Relaxed structures: Fd-3m Ge(110) on P63/mmc CaIn2P2(10-10)

3 cells of Ge(110) on 1 of CaIn2P2(10-10), with [1-10] along [1-210]; the film is strained by +2.6% and +0.9% in the plane and −1.0% along its normal. The learned potential PET-MAD placed the film on the substrate, for up to three pairs of terminations. DFT then relaxed up to 6 Å on each side of the interface, with the rest of the substrate held and the rest of the film rigid, and the same atoms of each slab alone.

The interface (Ca14Ge66H6In28P28), relaxed in r2SCAN+rVV10:
142
Lattice="4.0356 0 0 0 17.422 0 0 0 60.48" pbc="T T F"
In 4.032 11.68 6.622
In 0 14.463 6.607
P 2.015 10.34 7.31
P 2.017 15.808 7.298
Ca 4.033 0.169 8.642
Ca 4.033 8.543 8.643
P 2.014 1.776 9.67
P 2.016 6.936 9.665
In 2.015 11.673 9.691
In 2.017 14.475 9.684
In 4.032 2.977 10.759
In 4.035 5.742 10.756
P 4.033 10.515 10.836
P 4.034 15.623 10.835
Ca 2.016 0.076 12.002
Ca 2.015 8.633 12
P 0 1.789 13.178
P 0 6.922 13.178
In 0 11.677 13.178
In 0 14.456 13.178
In 2.018 2.966 14.343
In 2.018 5.745 14.343
P 2.018 10.5 14.343
P 2.018 15.633 14.343
Ca 0 0 15.508
Ca 0 8.711 15.508
P 2.018 1.789 16.673
P 2.018 6.922 16.673
In 2.018 11.677 16.673
In 2.018 14.456 16.673
In 0 2.966 17.838
In 0 5.745 17.838
P 0 10.5 17.838
P 0 15.633 17.838
Ca 2.018 0 19.003
Ca 2.018 8.711 19.003
P 0 1.789 20.168
P 0 6.922 20.168
In 0 11.677 20.168
In 0 14.456 20.168
In 2.018 2.966 21.333
In 2.018 5.745 21.333
P 2.018 10.5 21.333
P 2.018 15.633 21.333
Ca 0 0 22.498
Ca 0 8.711 22.498
P 2.018 1.789 23.663
P 2.018 6.922 23.663
In 2.018 11.677 23.663
In 2.018 14.456 23.663
In 0 2.966 24.828
In 0 5.745 24.828
P 0 10.5 24.828
P 0 15.633 24.828
Ca 2.017 17.39 26.073
Ca 2.017 8.784 26.247
In 4.034 11.714 27.048
P 4.035 6.87 27.122
P 4.034 1.8 27.24
In 4.034 14.541 27.176
In 2.016 3.195 28.142
P 2.016 10.941 28.424
P 2.016 15.501 28.415
In 2.017 6.068 28.551
Ca 4.034 17.149 29.589
Ca 4.033 12.3 30.164
In 2.014 7.859 30.727
P 2.015 1.554 30.791
P 4.031 9.389 30.827
In 4.033 3.092 31.154
Ge 4.03 16.164 32.514
Ge 2.013 12.089 32.608
Ge 4.031 10.597 32.835
Ge 2.013 0.213 32.852
Ge 2.012 6.298 32.866
Ge 4.03 4.923 32.973
Ge 2.012 1.824 34.749
Ge 2.013 13.466 34.662
Ge 4.031 14.921 34.665
Ge 4.03 3.261 34.81
Ge 2.012 7.724 34.835
Ge 4.03 9.133 34.835
Ge 2.012 0.372 36.748
Ge 2.012 12.07 36.71
Ge 4.03 16.347 36.7
Ge 4.03 4.774 36.757
Ge 2.012 6.204 36.773
Ge 4.03 10.636 36.77
Ge 2.012 1.873 38.728
Ge 4.03 3.311 38.728
Ge 2.012 7.68 38.728
Ge 4.03 9.119 38.728
Ge 2.012 13.488 38.728
Ge 4.03 14.926 38.728
Ge 2.013 0.408 40.709
Ge 4.03 4.777 40.709
Ge 2.013 6.215 40.709
Ge 4.03 10.584 40.709
Ge 2.013 12.022 40.709
Ge 4.03 16.391 40.709
Ge 2.012 1.873 42.69
Ge 4.03 3.311 42.69
Ge 2.012 7.68 42.69
Ge 4.03 9.119 42.69
Ge 2.012 13.488 42.69
Ge 4.03 14.926 42.69
Ge 2.013 0.408 44.67
Ge 4.03 4.777 44.67
Ge 2.013 6.215 44.67
Ge 4.03 10.584 44.67
Ge 2.013 12.022 44.67
Ge 4.03 16.391 44.67
Ge 2.012 1.873 46.651
Ge 4.03 3.311 46.651
Ge 2.012 7.68 46.651
Ge 4.03 9.119 46.651
Ge 2.012 13.488 46.651
Ge 4.03 14.926 46.651
Ge 2.015 0.407 48.63
Ge 4.033 4.775 48.631
Ge 2.015 6.215 48.63
Ge 4.033 10.582 48.631
Ge 2.015 12.022 48.63
Ge 4.033 16.389 48.631
Ge 2.016 1.877 50.607
Ge 4.035 3.307 50.608
Ge 2.016 7.684 50.607
Ge 4.035 9.114 50.608
Ge 2.016 13.492 50.607
Ge 4.035 14.921 50.608
Ge 2.017 0.379 52.536
Ge 4.035 4.806 52.535
Ge 2.017 6.186 52.536
Ge 4.035 10.614 52.535
Ge 2.017 11.993 52.536
Ge 4.035 16.421 52.535
H 2.02 1.235 53.818
H 0.002 3.946 53.814
H 2.02 7.042 53.818
H 0.002 9.753 53.814
H 2.02 12.849 53.818
H 0.002 15.561 53.814

The strained slab of Fd-3m Ge(110) alone (Ge66H6), relaxed in r2SCAN+rVV10:
72
Lattice="4.0356 0 0 0 17.422 0 0 0 34.56" pbc="T T F"
Ge 2.004 0.52 6.651
Ge 2.004 6.328 6.651
Ge 2.003 12.135 6.65
Ge 4.022 5.107 7.402
Ge 4.021 10.914 7.402
Ge 4.022 16.721 7.402
Ge 2.004 1.76 8.85
Ge 2.004 7.568 8.85
Ge 2.004 13.375 8.849
Ge 4.022 3.192 8.879
Ge 4.021 9 8.878
Ge 4.022 14.806 8.879
Ge 2.005 0.343 10.865
Ge 4.022 4.706 10.873
Ge 2.004 6.151 10.865
Ge 4.022 10.514 10.873
Ge 2.004 11.958 10.865
Ge 4.022 16.321 10.873
Ge 2.004 1.794 12.861
Ge 4.022 3.232 12.861
Ge 2.004 7.601 12.861
Ge 4.022 9.04 12.861
Ge 2.004 13.409 12.861
Ge 4.022 14.847 12.861
Ge 2.005 0.329 14.841
Ge 4.022 4.698 14.841
Ge 2.005 6.136 14.841
Ge 4.022 10.505 14.841
Ge 2.005 11.943 14.841
Ge 4.022 16.312 14.841
Ge 2.004 1.794 16.822
Ge 4.022 3.232 16.822
Ge 2.004 7.601 16.822
Ge 4.022 9.04 16.822
Ge 2.004 13.409 16.822
Ge 4.022 14.847 16.822
Ge 2.005 0.329 18.803
Ge 4.022 4.698 18.803
Ge 2.005 6.136 18.803
Ge 4.022 10.505 18.803
Ge 2.005 11.943 18.803
Ge 4.022 16.312 18.803
Ge 2.004 1.794 20.784
Ge 4.022 3.232 20.784
Ge 2.004 7.601 20.784
Ge 4.022 9.04 20.784
Ge 2.004 13.409 20.784
Ge 4.022 14.847 20.784
Ge 2.007 0.328 22.762
Ge 4.025 4.696 22.764
Ge 2.007 6.136 22.762
Ge 4.025 10.503 22.764
Ge 2.007 11.943 22.762
Ge 4.025 16.31 22.764
Ge 2.008 1.798 24.74
Ge 4.027 3.228 24.74
Ge 2.008 7.605 24.74
Ge 4.027 9.035 24.74
Ge 2.008 13.413 24.74
Ge 4.027 14.842 24.74
Ge 2.009 0.3 26.668
Ge 4.027 4.727 26.668
Ge 2.009 6.107 26.668
Ge 4.027 10.535 26.668
Ge 2.009 11.914 26.668
Ge 4.027 16.342 26.668
H 4.029 3.867 27.946
H 4.029 9.674 27.946
H 4.029 15.482 27.946
H 2.012 1.156 27.95
H 2.012 6.963 27.95
H 2.012 12.77 27.95
